Relaxed structures: I41/amd Sn(110) on P-31c Ti6O(10-11)

8 cells of Sn(110) on 2 of Ti6O(10-11), with [1-1-2] along [1-210]; the film is strained by +3.3% and −2.2% in the plane and −0.1% along its normal. The learned potential PET-MAD placed the film on the substrate, for up to three pairs of terminations. DFT then relaxed up to 6 Å on each side of the interface, with the rest of the substrate held and the rest of the film rigid, and the same atoms of each slab alone.

The interface (O12Sn48Ti72), relaxed in r2SCAN+rVV10:
132
Lattice="-10.1944 0 0 -2.5486 -10.4185 0 0 0 35.84" pbc="T T F"
Ti -8.617 -3.888 6.571
Ti -3.52 -3.888 6.571
Ti -9.345 -1.201 6.963
Ti -4.248 -1.201 6.963
Ti -11.1 -8.83 7.216
Ti -6.003 -8.83 7.216
O -7.648 -2.281 7.219
O -2.551 -2.281 7.219
Ti -6.673 -5.951 7.545
Ti -1.576 -5.951 7.545
O -10.166 -7.19 7.84
O -5.069 -7.19 7.84
Ti -5.941 -3.259 7.831
Ti -0.843 -3.259 7.831
Ti -6.9 -0.523 8.071
Ti -1.803 -0.523 8.071
Ti -8.484 -8.215 8.424
Ti -3.387 -8.215 8.424
Ti -9.307 -5.467 8.668
Ti -4.21 -5.467 8.668
Ti -8.458 -2.779 9.13
Ti -3.361 -2.779 9.13
Ti -11.924 -10.309 9.404
Ti -6.827 -10.309 9.404
Ti -11.029 -7.623 9.736
Ti -5.932 -7.623 9.736
Ti -6.728 -4.773 10.084
Ti -1.631 -4.773 10.084
Ti -5.932 -2.07 10.427
Ti -0.834 -2.07 10.427
Ti -9.324 -9.657 10.714
Ti -4.227 -9.657 10.714
Ti -8.488 -6.979 11.083
Ti -3.391 -6.979 11.083
O -10.198 -0.353 11.245
O -5.101 -0.353 11.245
Ti -9.319 -4.149 11.396
Ti -4.222 -4.149 11.396
Ti -8.514 -1.474 11.758
Ti -3.417 -1.474 11.758
O -7.646 -5.254 11.895
O -2.549 -5.254 11.895
Ti -11.897 -9.04 12.02
Ti -6.8 -9.04 12.02
Ti -11.062 -6.377 12.413
Ti -5.965 -6.377 12.413
Ti -6.809 -3.52 12.69
Ti -1.698 -3.527 12.687
Ti -5.952 -0.862 13.059
Ti -0.856 -0.868 13.055
Ti -9.349 -8.411 13.399
Ti -4.235 -8.412 13.393
Ti -8.479 -5.777 13.733
Ti -3.377 -5.789 13.724
Ti -4.187 -2.86 14.03
Ti -9.303 -2.845 14.064
Ti -3.418 -0.182 14.432
Ti -8.5 -0.202 14.471
Ti -6.736 -7.751 14.707
Ti -11.855 -7.757 14.764
Ti -5.871 -5.093 15.04
Ti -11.013 -5.096 15.118
O -5.093 -8.902 15.245
O -10.192 -8.908 15.279
Ti -1.63 -2.26 15.339
Ti -6.676 -2.232 15.367
Ti -3.451 -10.071 15.757
Ti -8.505 -10.004 15.786
O -4.997 -3.381 15.838
O -10.145 -3.361 15.897
Ti -4.227 -7.19 16.02
Ti -9.38 -7.141 16.013
Ti -8.434 -4.491 16.252
Ti -3.321 -4.546 16.333
Ti -4.095 -1.693 16.657
Ti -9.265 -1.691 16.752
Ti -6.03 -9.278 17.033
Ti -11.119 -9.39 17.081
Ti -6.898 -6.488 17.294
Ti -1.609 -6.532 17.492
Ti -5.84 -3.879 17.605
Ti -10.963 -3.793 17.714
Ti -6.635 -1.189 18.079
Sn -3.38 -8.813 18.37
Sn -8.724 -8.51 18.419
Ti -1.484 -1.054 18.413
Sn -4.499 -6.179 18.736
Sn -8.218 -3.731 18.931
Sn -3.236 -3.374 18.928
Sn -4.224 -0.559 19.23
Sn -9.04 -0.732 19.493
Sn -10.626 -5.436 19.941
Sn -6.586 -7.844 20.443
Sn -10.912 -8.425 20.475
Sn -0.733 -2.498 21.005
Sn -4.795 -10.277 21.162
Sn -6.478 -1.186 21.157
Sn -3.031 -6.515 21.272
Sn -4.765 -3.707 21.387
Sn -8.114 -5.473 21.455
Sn -7.808 -9.722 23.091
Sn -1.365 -4.705 23.095
Sn -9.684 -7.361 23.202
Sn -5.469 -6.065 23.196
Sn -7.533 -3.193 23.226
Sn -3.301 -1.922 23.192
Sn -9.382 -0.776 23.156
Sn -3.513 -8.673 23.252
Sn -9.875 -10.404 25.271
Sn -5.733 -9.102 25.271
Sn -11.786 -7.8 25.271
Sn -7.645 -6.498 25.271
Sn -3.503 -5.195 25.271
Sn -9.556 -3.893 25.271
Sn -5.415 -2.591 25.271
Sn -1.273 -1.288 25.271
Sn -2.707 -9.75 27.344
Sn -8.76 -8.448 27.344
Sn -4.619 -7.145 27.344
Sn -10.672 -5.843 27.344
Sn -6.53 -4.541 27.344
Sn -2.389 -3.238 27.344
Sn -8.442 -1.936 27.344
Sn -4.3 -0.634 27.344
Sn -4.778 -10.409 29.366
Sn -10.831 -9.106 29.366
Sn -6.69 -7.804 29.366
Sn -2.548 -6.502 29.366
Sn -8.601 -5.199 29.366
Sn -4.46 -3.897 29.366
Sn -10.513 -2.595 29.366
Sn -6.371 -1.293 29.366

The strained slab of I41/amd Sn(110) alone (Sn48), relaxed in r2SCAN+rVV10:
48
Lattice="-10.1944 0 0 -2.5486 -10.4185 0 0 0 24" pbc="T T F"
Sn -2.605 -10.412 6.813
Sn -8.657 -9.108 6.812
Sn -4.516 -7.808 6.813
Sn -10.568 -6.502 6.811
Sn -6.427 -5.202 6.813
Sn -2.286 -3.898 6.811
Sn -8.339 -2.598 6.812
Sn -4.197 -1.293 6.812
Sn -5.041 -10.26 8.764
Sn -11.092 -8.959 8.762
Sn -6.953 -7.655 8.764
Sn -2.809 -6.354 8.762
Sn -8.863 -5.05 8.763
Sn -4.72 -3.75 8.763
Sn -10.775 -2.446 8.764
Sn -6.633 -1.145 8.762
Sn -7.618 -10.09 10.923
Sn -3.478 -8.783 10.922
Sn -9.529 -7.485 10.923
Sn -5.389 -6.178 10.922
Sn -1.246 -4.88 10.923
Sn -7.301 -3.574 10.922
Sn -3.157 -2.276 10.923
Sn -9.212 -0.969 10.922
Sn -9.834 -10.36 13.019
Sn -5.693 -9.057 13.019
Sn -11.746 -7.755 13.019
Sn -7.604 -6.453 13.019
Sn -3.463 -5.15 13.019
Sn -9.516 -3.848 13.019
Sn -5.374 -2.546 13.019
Sn -1.233 -1.243 13.019
Sn -2.667 -9.705 15.092
Sn -8.72 -8.403 15.092
Sn -4.578 -7.101 15.092
Sn -10.631 -5.798 15.092
Sn -6.49 -4.496 15.092
Sn -2.348 -3.194 15.092
Sn -8.401 -1.891 15.092
Sn -4.26 -0.589 15.092
Sn -4.738 -10.364 17.113
Sn -10.791 -9.062 17.113
Sn -6.649 -7.759 17.113
Sn -2.508 -6.457 17.113
Sn -8.561 -5.155 17.113
Sn -4.419 -3.852 17.113
Sn -10.472 -2.55 17.113
Sn -6.331 -1.248 17.113

The interface (O12Sn48Ti72), relaxed in r2SCAN+rVV10:
132
Lattice="-10.1944 0 0 -2.5486 -10.4185 0 0 0 36" pbc="T T F"
Ti -11.105 -7.581 6.578
Ti -6.008 -7.581 6.578
Ti -6.662 -4.908 6.864
Ti -1.565 -4.908 6.864
Ti -6.032 -2.089 7.214
Ti -0.935 -2.089 7.214
Ti -9.267 -9.644 7.562
Ti -4.17 -9.644 7.562
Ti -8.482 -6.957 7.778
Ti -3.385 -6.957 7.778
O -10.19 -0.444 7.836
O -5.092 -0.444 7.836
Ti -9.364 -4.144 8.089
Ti -4.267 -4.144 8.089
Ti -8.506 -1.449 8.425
Ti -3.409 -1.449 8.425
O -7.649 -5.258 8.582
O -2.552 -5.258 8.582
Ti -11.895 -9.122 8.652
Ti -6.798 -9.122 8.652
Ti -11.08 -6.409 9.11
Ti -5.983 -6.409 9.11
Ti -6.821 -3.562 9.381
Ti -1.724 -3.562 9.381
Ti -5.944 -0.876 9.738
Ti -0.847 -0.876 9.738
Ti -9.298 -8.424 10.063
Ti -4.201 -8.424 10.063
Ti -8.49 -5.738 10.405
Ti -3.393 -5.738 10.405
Ti -9.35 -2.887 10.72
Ti -4.252 -2.887 10.72
Ti -8.491 -0.206 11.069
Ti -3.393 -0.206 11.069
Ti -11.87 -7.8 11.408
Ti -6.773 -7.8 11.408
Ti -11.04 -5.12 11.766
Ti -5.943 -5.12 11.766
O -10.194 -8.905 11.891
O -5.097 -8.905 11.891
Ti -6.778 -2.267 12.028
Ti -1.681 -2.267 12.028
Ti -8.514 -10.022 12.421
Ti -3.417 -10.022 12.421
O -10.204 -3.384 12.572
O -5.098 -3.39 12.569
Ti -9.344 -7.175 12.681
Ti -4.257 -7.172 12.696
Ti -8.524 -4.501 13.094
Ti -3.415 -4.501 13.09
Ti -9.353 -1.655 13.334
Ti -4.235 -1.676 13.344
Ti -11.043 -9.434 13.711
Ti -5.985 -9.448 13.695
Ti -6.799 -6.546 14.025
Ti -1.659 -6.527 14.045
Ti -5.97 -3.89 14.401
Ti -11.081 -3.845 14.407
Ti -6.772 -1.002 14.682
Ti -1.725 -0.963 14.732
Ti -8.511 -8.768 15.106
Ti -3.356 -8.743 15.066
Ti -9.292 -5.906 15.365
Ti -4.147 -5.87 15.398
O -7.623 -7.056 15.872
O -2.462 -7.016 15.862
Ti -8.604 -3.223 15.88
Ti -3.463 -3.187 15.962
Ti -9.326 -0.419 15.997
Ti -4.305 -0.409 16.02
Ti -5.903 -8.192 16.204
Ti -11 -8.179 16.375
O -7.626 -1.486 16.4
O -2.563 -1.456 16.519
Ti -6.758 -5.386 16.67
Ti -1.626 -5.265 16.687
Ti -6.179 -2.756 17.107
Ti -0.873 -2.396 17.136
Ti -9.342 -10.303 17.38
Ti -4.514 -10.176 17.442
Ti -3.328 -7.546 17.602
Ti -8.457 -7.491 17.691
Ti -4.172 -4.908 18.162
Ti -9.194 -4.692 18.268
Sn -12.21 -9.895 18.664
Sn -5.719 -7.553 18.904
Sn -4.496 -1.491 18.865
Sn -10.999 -6.945 18.97
Sn -8.441 -2.132 18.966
Sn -1.766 -4.012 19.262
Sn -6.622 -4.642 19.459
Sn -8.341 -9.255 19.861
Sn -1.869 -1.146 20.154
Sn -8.531 -6.393 20.931
Sn -10.7 -10.264 21.222
Sn -4.059 -5.046 21.184
Sn -9.942 -3.684 21.373
Sn -5.982 -2.181 21.436
Sn -5.917 -9.006 21.522
Sn -2.203 -7.477 21.485
Sn -5.74 -6.5 23.209
Sn -3.419 -2.722 23.167
Sn -3.611 -9.419 23.337
Sn -9.802 -7.989 23.285
Sn -1.528 -5.168 23.293
Sn -7.485 -4.07 23.337
Sn -9.486 -1.397 23.306
Sn -7.875 -10.397 23.404
Sn -5.766 -9.931 25.398
Sn -11.819 -8.629 25.398
Sn -7.677 -7.326 25.398
Sn -3.536 -6.024 25.398
Sn -9.589 -4.721 25.398
Sn -5.447 -3.419 25.398
Sn -1.306 -2.117 25.398
Sn -7.359 -0.815 25.398
Sn -8.793 -9.276 27.471
Sn -4.651 -7.974 27.471
Sn -10.704 -6.672 27.471
Sn -6.563 -5.369 27.471
Sn -2.421 -4.067 27.471
Sn -8.474 -2.765 27.471
Sn -4.333 -1.462 27.471
Sn -0.191 -0.16 27.471
Sn -10.864 -9.935 29.492
Sn -6.722 -8.633 29.492
Sn -2.581 -7.33 29.492
Sn -8.634 -6.028 29.492
Sn -4.492 -4.726 29.492
Sn -10.545 -3.424 29.492
Sn -6.404 -2.121 29.492
Sn -2.262 -0.819 29.492

The interface (O12Sn48Ti72), relaxed in r2SCAN+rVV10:
132
Lattice="-10.1944 0 0 -2.5486 -10.4185 0 0 0 36" pbc="T T F"
Ti -8.617 -2.809 6.539
Ti -3.52 -2.809 6.539
Ti -11.782 -10.396 6.784
Ti -6.685 -10.396 6.784
Ti -11.085 -7.654 7.133
Ti -5.988 -7.654 7.133
Ti -6.649 -4.752 7.398
Ti -1.551 -4.752 7.398
Ti -5.949 -2.068 7.684
Ti -0.852 -2.068 7.684
Ti -9.387 -9.673 8.024
Ti -4.289 -9.673 8.024
Ti -8.461 -6.974 8.288
Ti -3.364 -6.974 8.288
O -10.212 -0.358 8.495
O -5.115 -0.358 8.495
Ti -9.353 -4.155 8.699
Ti -4.256 -4.155 8.699
Ti -8.543 -1.479 9.025
Ti -3.446 -1.479 9.025
O -7.652 -5.252 9.115
O -2.555 -5.252 9.115
Ti -11.945 -9.072 9.306
Ti -6.848 -9.072 9.306
Ti -11.088 -6.385 9.618
Ti -5.99 -6.385 9.618
Ti -6.811 -3.538 9.944
Ti -1.714 -3.538 9.944
Ti -5.95 -0.854 10.318
Ti -0.853 -0.854 10.318
Ti -9.373 -8.405 10.612
Ti -4.275 -8.405 10.612
Ti -8.486 -5.749 10.963
Ti -3.389 -5.749 10.963
Ti -9.345 -2.895 11.327
Ti -4.248 -2.895 11.327
Ti -8.493 -0.206 11.687
Ti -3.396 -0.206 11.687
Ti -11.875 -7.782 11.956
Ti -6.778 -7.782 11.956
Ti -11.04 -5.12 12.349
Ti -5.943 -5.12 12.349
O -10.194 -8.905 12.474
O -5.097 -8.905 12.474
Ti -6.778 -2.289 12.567
Ti -1.689 -2.26 12.616
Ti -8.526 -10.024 13
Ti -3.415 -9.995 13.019
O -10.195 -3.378 13.146
O -5.114 -3.402 13.145
Ti -9.339 -7.174 13.226
Ti -4.245 -7.192 13.266
Ti -8.509 -4.495 13.668
Ti -3.45 -4.543 13.681
Ti -4.239 -1.676 13.892
Ti -9.346 -1.642 13.926
Ti -11.098 -9.369 14.331
Ti -5.997 -9.409 14.282
Ti -6.763 -6.529 14.601
Ti -1.746 -6.534 14.621
Ti -5.981 -3.868 14.994
Ti -11.045 -3.82 14.961
Ti -6.849 -1.01 15.215
Ti -1.654 -0.926 15.332
Ti -8.598 -8.742 15.7
Ti -3.466 -8.694 15.915
Ti -9.339 -5.93 15.873
Ti -4.292 -5.879 16.054
O -7.658 -7.014 16.323
Ti -3.398 -3.204 16.255
O -2.579 -6.951 16.454
Ti -8.573 -3.246 16.516
Ti -4.272 -0.523 16.469
Ti -9.369 -0.395 16.656
Ti -6.19 -8.314 16.947
O -7.602 -1.5 16.985
Ti -11.06 -7.9 17.061
O -2.541 -1.506 17.059
Ti -1.745 -5.241 17.171
Ti -6.828 -5.422 17.28
Ti -5.998 -2.627 17.62
Ti -1.004 -2.662 17.709
Ti -9.434 -10.267 17.89
Ti -4.424 -10.371 18.113
Sn -9.588 -5.093 18.628
Sn -3.577 -3.931 18.89
Sn -8.575 -7.865 19.004
Sn -4.798 -7.224 19.018
Sn -12.226 -9.339 19.096
Sn -4.49 -0.122 19.228
Sn -8.995 -1.884 19.323
Sn -6.473 -4.34 19.883
Sn -2.046 -6.455 20.007
Sn -6.498 -1.482 20.935
Sn -1.093 -2.299 21.037
Sn -4.802 -9.952 21.123
Sn -6.839 -7.457 21.377
Sn -10.53 -9.11 21.481
Sn -8.878 -4.901 21.531
Sn -4.103 -3.93 21.803
Sn -1.512 -4.445 23.237
Sn -9.685 -0.541 23.207
Sn -3.638 -1.377 23.27
Sn -7.995 -9.456 23.371
Sn -3.851 -8.17 23.364
Sn -9.96 -6.913 23.398
Sn -7.766 -2.894 23.403
Sn -5.732 -5.731 23.46
Sn -10.104 -10.109 25.445
Sn -5.963 -8.807 25.445
Sn -12.016 -7.504 25.445
Sn -7.874 -6.202 25.445
Sn -3.733 -4.9 25.445
Sn -9.786 -3.598 25.445
Sn -5.644 -2.295 25.445
Sn -1.503 -0.993 25.445
Sn -2.937 -9.455 27.518
Sn -8.99 -8.152 27.518
Sn -4.848 -6.85 27.518
Sn -10.901 -5.548 27.518
Sn -6.76 -4.245 27.518
Sn -2.619 -2.943 27.518
Sn -8.671 -1.641 27.518
Sn -4.53 -0.338 27.518
Sn -5.008 -10.113 29.539
Sn -11.061 -8.811 29.539
Sn -6.919 -7.509 29.539
Sn -2.778 -6.206 29.539
Sn -8.831 -4.904 29.539
Sn -4.689 -3.602 29.539
Sn -10.742 -2.3 29.539
Sn -6.601 -0.997 29.539
